Relaxed structures: I4/mmm CaO2(001) on I41/a HfGeO4(112)

4 cells of CaO2(001) on 1 of HfGeO4(112), with [010] along [11-1]; the film is strained by +4.7% and −4.5% in the plane and −0.3% along its normal. The learned potential PET-MAD placed the film on the substrate, for up to three pairs of terminations. DFT then relaxed up to 6 Å on each side of the interface, with the rest of the substrate held and the rest of the film rigid, and the same atoms of each slab alone.

The interface (24 Ca, 14 Ge, 14 Hf and 104 O atoms), relaxed in r2SCAN+rVV10:
156
Lattice="6.2493 0 0 0 6.8527 0 0 0 53.76" pbc="T T F"
O 2.695 5.784 7.229
O 4.712 3.279 7.498
O 2.474 1.771 7.672
O 5.192 0.227 7.854
Ge 4.273 1.759 8.22
O 0.428 4.764 8.209
Hf 4.267 5.142 8.274
Hf 1.325 6.735 8.341
Ge 1.375 3.243 8.421
O 0.533 1.866 9.081
O 2.748 3.931 9.245
O 3.033 6.616 9.5
O 4.401 2.028 10.017
O 4.696 4.81 10.377
O 0.507 6.568 10.363
O 0.866 3.599 10.996
Ge 3.097 0.02 11.229
Hf 6.183 1.688 11.157
Hf 3.118 3.423 11.218
Ge 6.217 5.102 11.204
O 2.163 1.508 11.4
O 4.657 0.341 11.99
O 2.57 5.347 11.95
O 4.883 3.101 12.324
O 0.089 5.466 12.935
O 0.308 1.386 13.27
O 2.402 3.226 13.315
O 2.761 0.2 13.862
Hf 4.984 0 14.062
Ge 1.86 1.713 14.062
Ge 4.984 3.426 14.062
Hf 1.86 5.139 14.062
O 4.083 4.939 14.261
O 4.442 1.913 14.808
O 0.287 3.753 14.854
O 0.506 6.526 15.188
O 1.967 2.04 15.8
O 2.187 4.813 16.135
O 4.281 6.652 16.18
O 4.639 3.627 16.727
Ge 0.614 0 16.927
Hf 3.738 1.713 16.927
Hf 0.614 3.426 16.927
Ge 3.738 5.139 16.927
O 5.962 1.513 17.127
O 2.165 0.327 17.719
O 0.071 5.34 17.674
O 2.385 3.099 18.054
O 3.846 5.466 18.666
O 4.065 1.386 19.001
O 6.16 3.226 19.046
O 0.269 0.2 19.593
Hf 2.492 0 19.793
Ge 5.617 1.713 19.793
Ge 2.492 3.426 19.793
Hf 5.617 5.139 19.793
O 1.591 4.939 19.992
O 1.949 1.913 20.539
O 4.044 3.753 20.584
O 4.263 6.526 20.919
O 5.729 2.05 21.525
O 5.936 4.815 21.861
O 1.796 6.649 21.907
O 2.172 3.632 22.461
Hf 1.254 1.723 22.649
Ge 1.244 5.129 22.626
Ge 4.352 0.001 22.653
Hf 4.38 3.425 22.692
O 3.477 1.52 22.853
O 5.899 0.348 23.437
O 3.846 5.373 23.489
O 6.157 3.117 23.786
O 1.315 5.434 24.343
O 1.601 1.333 24.691
O 3.742 3.2 24.876
Hf 0.008 0.073 25.479
Ge 0.086 3.495 25.519
O 4.003 0.269 25.597
Hf 3.045 5.161 25.575
Ge 3.023 1.77 25.65
O 5.384 4.986 25.868
O 1.706 3.617 26.208
O 5.78 2.018 26.343
O 1.59 6.355 26.558
O 2.88 2.001 27.539
O 3.759 4.93 27.85
Ca 4.9 2.912 28.312
O 3.435 1.128 28.635
O 0.13 1.069 28.73
O 0.319 4.518 28.693
Ca 1.862 6.238 28.66
O 3.257 4.489 29.205
Ca 1.656 2.715 29.358
Ca 5.034 6.103 29.397
O 6.095 4.03 30.024
O 0.572 0.63 30.085
O 1.894 2.646 31.765
O 4.875 2.576 31.761
O 1.825 5.992 31.759
O 4.799 6.094 31.769
Ca 0.237 0.911 32.374
Ca 0.218 4.324 32.356
Ca 3.352 0.912 32.722
Ca 3.362 4.331 32.666
O 1.799 2.615 33.257
O 4.924 2.615 33.257
O 1.799 6.041 33.257
O 4.924 6.041 33.257
O 0.237 0.902 35.061
O 3.361 0.902 35.061
O 0.237 4.328 35.061
O 3.361 4.328 35.061
Ca 1.799 2.615 35.813
Ca 4.924 2.615 35.813
Ca 1.799 6.041 35.813
Ca 4.924 6.041 35.813
O 0.237 0.902 36.564
O 3.361 0.902 36.564
O 0.237 4.328 36.564
O 3.361 4.328 36.564
O 1.799 2.615 38.368
O 4.924 2.615 38.368
O 1.799 6.041 38.368
O 4.924 6.041 38.368
Ca 0.237 0.902 39.12
Ca 3.362 0.902 39.12
Ca 0.237 4.328 39.12
Ca 3.362 4.328 39.12
O 1.799 2.615 39.871
O 4.924 2.615 39.871
O 1.799 6.041 39.871
O 4.924 6.041 39.871
O 0.237 0.902 41.676
O 3.361 0.902 41.676
O 0.237 4.328 41.676
O 3.361 4.328 41.676
Ca 1.789 2.615 42.41
Ca 4.914 2.615 42.41
Ca 1.789 6.042 42.41
Ca 4.914 6.042 42.41
O 0.22 0.905 43.171
O 3.345 0.905 43.171
O 0.22 4.331 43.171
O 3.345 4.331 43.171
O 1.8 2.609 45.006
O 4.924 2.609 45.006
O 1.8 6.035 45.006
O 4.924 6.035 45.006
Ca 0.235 0.895 45.691
Ca 3.36 0.895 45.691
Ca 0.235 4.321 45.691
Ca 3.36 4.321 45.691
O 1.796 2.607 46.515
O 4.92 2.607 46.515
O 1.796 6.033 46.515
O 4.92 6.033 46.515

The strained slab of I4/mmm CaO2(001) alone (24 Ca and 48 O atoms), relaxed in r2SCAN+rVV10:
72
Lattice="6.2493 0 0 0 6.8527 0 0 0 32" pbc="T T F"
O 0.184 0.931 6.982
O 3.309 0.929 6.982
O 0.295 4.357 6.982
O 3.42 4.356 6.982
Ca 1.799 2.635 7.79
Ca 4.923 2.636 7.791
Ca 1.802 6.062 7.792
Ca 4.927 6.062 7.79
O 0.286 0.922 8.482
O 3.411 0.924 8.482
O 0.189 4.349 8.482
O 3.314 4.35 8.482
O 1.81 2.679 10.3
O 4.935 2.678 10.3
O 1.798 6.105 10.3
O 4.923 6.105 10.3
Ca 0.236 0.935 11.025
Ca 3.36 0.935 11.027
Ca 0.243 4.362 11.026
Ca 3.368 4.362 11.026
O 1.8 2.616 11.788
O 4.925 2.616 11.788
O 1.8 6.042 11.788
O 4.925 6.042 11.788
O 0.237 0.903 13.592
O 3.362 0.903 13.592
O 0.237 4.329 13.592
O 3.362 4.329 13.592
Ca 1.8 2.616 14.344
Ca 4.925 2.616 14.344
Ca 1.8 6.042 14.344
Ca 4.925 6.042 14.344
O 0.238 0.903 15.095
O 3.362 0.903 15.095
O 0.238 4.329 15.095
O 3.362 4.329 15.095
O 1.8 2.616 16.899
O 4.924 2.616 16.899
O 1.8 6.042 16.899
O 4.924 6.042 16.899
Ca 0.238 0.903 17.651
Ca 3.363 0.903 17.651
Ca 0.238 4.329 17.651
Ca 3.363 4.329 17.651
O 1.8 2.616 18.402
O 4.925 2.616 18.402
O 1.8 6.042 18.402
O 4.925 6.042 18.402
O 0.237 0.903 20.207
O 3.362 0.903 20.207
O 0.237 4.329 20.207
O 3.362 4.329 20.207
Ca 1.79 2.616 20.941
Ca 4.915 2.616 20.941
Ca 1.79 6.043 20.941
Ca 4.915 6.043 20.941
O 0.221 0.906 21.703
O 3.346 0.906 21.703
O 0.221 4.332 21.703
O 3.346 4.332 21.703
O 1.8 2.61 23.537
O 4.925 2.61 23.537
O 1.8 6.037 23.537
O 4.925 6.037 23.537
Ca 0.236 0.896 24.221
Ca 3.361 0.896 24.221
Ca 0.236 4.322 24.221
Ca 3.361 4.322 24.221
O 1.797 2.608 25.046
O 4.921 2.608 25.046
O 1.797 6.034 25.046
O 4.921 6.034 25.046
